Relaxed crystal structures

KFe11O17 (P63/mmc), relaxed in r2SCAN+U:
{"group": "P6_3/mmc", "cell": {"a": 5.943, "c": 23.837}, "sites": [["K", "2d", "2/3", "1/3", 0.25], ["Fe", "12k", 0.8318, 0.6636, 0.1057], ["Fe", "4f", "1/3", "2/3", 0.025], ["Fe", "4f", "1/3", "2/3", 0.1748], ["Fe", "2a", 0, 0, 0], ["O", "12k", 0.1581, 0.3162, 0.0502], ["O", "12k", 0.5039, 0.0078, 0.1465], ["O", "4f", "2/3", "1/3", 0.0546], ["O", "4e", 0, 0, 0.1428], ["O", "2c", "1/3", "2/3", 0.25]]}

KLiFe2Si4O12 (C2/m), relaxed in r2SCAN+U:
{"group": "C2/m", "cell": {"a": 5.227, "b": 9.058, "c": 10.02, "beta": 99.92}, "sites": [["K", "2b", 0, 0.5, 0], ["Li", "2c", 0, 0, 0.5], ["Fe", "4h", 0, 0.3533, 0.5], ["Si", "8j", 0.0761, 0.1678, 0.2273], ["O", "4i", 0.0543, 0, 0.1661], ["O", "8j", 0.3053, 0.2493, 0.1617], ["O", "8j", 0.1304, 0.1735, 0.3891], ["O", "4i", 0.1132, 0.5, 0.3881]]}

BaLa2Fe2O7 (I4/mmm), relaxed in r2SCAN+U:
{"group": "I4/mmm", "cell": {"a": 3.945, "c": 20.738}, "sites": [["Ba", "2b", 0, 0, 0.5], ["La", "4e", 0, 0, 0.3179], ["Fe", "4e", 0, 0, 0.0957], ["O", "2a", 0, 0, 0], ["O", "8g", 0, 0.5, 0.1055], ["O", "4e", 0, 0, 0.2054]]}

Ba2LaFe2O6F (P4/nmm), relaxed in r2SCAN+U:
{"group": "P4/nmm", "origin": 2, "cell": {"a": 3.961, "c": 21.737}, "sites": [["Ba", "2c", 0.75, 0.75, 0.0795], ["Ba", "2c", 0.75, 0.75, 0.2601], ["La", "2c", 0.75, 0.75, 0.4352], ["Fe", "2c", 0.25, 0.25, 0.1758], ["Fe", "2c", 0.25, 0.25, 0.355], ["O", "4f", 0.75, 0.25, 0.1616], ["O", "2c", 0.25, 0.25, 0.2637], ["O", "4f", 0.75, 0.25, 0.3632], ["O", "2c", 0.25, 0.25, 0.4574], ["F", "2c", 0.25, 0.25, 0.0472]]}

BaSrLaFe2O6F (P4/nmm), relaxed in r2SCAN+U:
{"group": "P4/nmm", "origin": 2, "cell": {"a": 3.918, "c": 21.674}, "sites": [["Ba", "2c", 0.75, 0.75, 0.0805], ["Sr", "2c", 0.75, 0.75, 0.2592], ["La", "2c", 0.75, 0.75, 0.4345], ["Fe", "2c", 0.25, 0.25, 0.1773], ["Fe", "2c", 0.25, 0.25, 0.3533], ["O", "4f", 0.75, 0.25, 0.1638], ["O", "2c", 0.25, 0.25, 0.2638], ["O", "4f", 0.75, 0.25, 0.3608], ["O", "2c", 0.25, 0.25, 0.4571], ["F", "2c", 0.25, 0.25, 0.0471]]}

Ba4La2Fe3CrO12F2 (Pmma), relaxed in r2SCAN+U:
{"group": "Pmma", "cell": {"a": 5.605, "b": 5.605, "c": 21.637}, "sites": [["Ba", "2e", 0.75, 0, 0.0799], ["Ba", "2f", 0.25, 0.5, 0.0799], ["Ba", "2e", 0.75, 0, 0.2609], ["Ba", "2f", 0.25, 0.5, 0.2609], ["La", "2e", 0.75, 0, 0.4348], ["La", "2f", 0.25, 0.5, 0.4348], ["Fe", "2e", 0.25, 0, 0.1774], ["Fe", "2f", 0.75, 0.5, 0.1763], ["Cr", "2e", 0.25, 0, 0.3592], ["Fe", "2f", 0.75, 0.5, 0.3554], ["O", "8l", 0.0001, 0.25, 0.1623], ["O", "2e", 0.25, 0, 0.2658], ["O", "2f", 0.75, 0.5, 0.2646], ["O", "8l", -0.0003, 0.249, 0.3638], ["O", "2e", 0.25, 0, 0.4549], ["O", "2f", 0.75, 0.5, 0.4575], ["F", "2e", 0.25, 0, 0.0473], ["F", "2f", 0.75, 0.5, 0.0476]]}

Ba4La2Fe3GaO12F2 (Pmma), relaxed in r2SCAN+U:
{"group": "Pmma", "cell": {"a": 5.591, "b": 5.591, "c": 21.73}, "sites": [["Ba", "2e", 0.75, 0, 0.0797], ["Ba", "2f", 0.25, 0.5, 0.0797], ["Ba", "2e", 0.75, 0, 0.2606], ["Ba", "2f", 0.25, 0.5, 0.2606], ["La", "2e", 0.75, 0, 0.4352], ["La", "2f", 0.25, 0.5, 0.4351], ["Fe", "2e", 0.25, 0, 0.1769], ["Fe", "2f", 0.75, 0.5, 0.1761], ["Ga", "2e", 0.25, 0, 0.356], ["Fe", "2f", 0.75, 0.5, 0.355], ["O", "8l", 0, 0.25, 0.1619], ["O", "2e", 0.25, 0, 0.2651], ["O", "2f", 0.75, 0.5, 0.2642], ["O", "8l", 0.0022, 0.2477, 0.3632], ["O", "2e", 0.25, 0, 0.4565], ["O", "2f", 0.75, 0.5, 0.4568], ["F", "2e", 0.25, 0, 0.0471], ["F", "2f", 0.75, 0.5, 0.0473]]}

Pb4Fe3O8Cl (P4/mbm), relaxed in r2SCAN+U:
{"group": "P4/mbm", "cell": {"a": 5.537, "c": 15.419}, "sites": [["Pb", "4f", 0, 0.5, 0.1194], ["Pb", "4f", 0, 0.5, 0.3783], ["Fe", "2a", 0, 0, 0], ["Fe", "4e", 0, 0, 0.2546], ["O", "4g", 0.1945, 0.6945, 0], ["O", "4e", 0, 0, 0.1328], ["O", "8k", 0.2504, 0.7504, 0.2874], ["Cl", "2b", 0, 0, 0.5]]}

Ba4La2Fe3GaO12F2 (P4mm), relaxed in r2SCAN+U:
{"group": "P4mm", "cell": {"a": 3.953, "c": 21.722}, "sites": [["Ba", "1b", 0.5, 0.5, 0.0797], ["Ba", "1b", 0.5, 0.5, 0.2607], ["La", "1b", 0.5, 0.5, 0.4338], ["Fe", "1a", 0, 0, 0.1768], ["Ga", "1a", 0, 0, 0.3553], ["O", "2c", 0.5, 0, 0.1617], ["O", "1a", 0, 0, 0.265], ["O", "2c", 0.5, 0, 0.3623], ["O", "1a", 0, 0, 0.4546], ["F", "1a", 0, 0, 0.0465], ["Ba", "1a", 0, 0, 0.9203], ["Ba", "1a", 0, 0, 0.7392], ["La", "1a", 0, 0, 0.5634], ["Fe", "1b", 0.5, 0.5, 0.8235], ["Fe", "1b", 0.5, 0.5, 0.6441], ["O", "2c", 0.5, 0, 0.8377], ["O", "1b", 0.5, 0.5, 0.7354], ["O", "2c", 0.5, 0, 0.6355], ["O", "1b", 0.5, 0.5, 0.5415], ["F", "1b", 0.5, 0.5, 0.9521]]}

Ba4La2Fe3GaO12F2 (P4mm), relaxed in r2SCAN+U:
{"group": "P4mm", "cell": {"a": 3.994, "c": 21.656}, "sites": [["Ba", "1b", 0.5, 0.5, 0.0814], ["Ba", "1b", 0.5, 0.5, 0.2646], ["La", "1b", 0.5, 0.5, 0.437], ["Fe", "1a", 0, 0, 0.1832], ["Ga", "1a", 0, 0, 0.3608], ["O", "2c", 0.5, 0, 0.1671], ["O", "1a", 0, 0, 0.2705], ["O", "2c", 0.5, 0, 0.3668], ["O", "1a", 0, 0, 0.458], ["F", "2c", 0.5, 0, 0.0031], ["Ba", "1a", 0, 0, 0.9255], ["Ba", "1a", 0, 0, 0.7421], ["La", "1a", 0, 0, 0.5667], ["Fe", "1b", 0.5, 0.5, 0.8238], ["Fe", "1b", 0.5, 0.5, 0.6452], ["O", "2c", 0.5, 0, 0.839], ["O", "1b", 0.5, 0.5, 0.7366], ["O", "2c", 0.5, 0, 0.6376], ["O", "1b", 0.5, 0.5, 0.5448]]}
